Relaxed crystal structures

MnAl2Si (P63/mmc), relaxed in OFR2:
{"group": "P6_3/mmc", "cell": {"a": 3.968, "c": 7.934}, "sites": [["Mn", "2c", "1/3", "2/3", 0.25], ["Al", "4f", "1/3", "2/3", 0.5798], ["Si", "2b", 0, 0, 0.25]]}

MnGaAl3 (R-3m), relaxed in r2SCAN:
{"group": "R-3m", "cell": {"a": 7.963, "c": 4.828}, "sites": [["Mn", "3a", 0, 0, 0], ["Ga", "3b", 0, 0, 0.5], ["Al", "9d", 0.5, 0, 0.5]]}
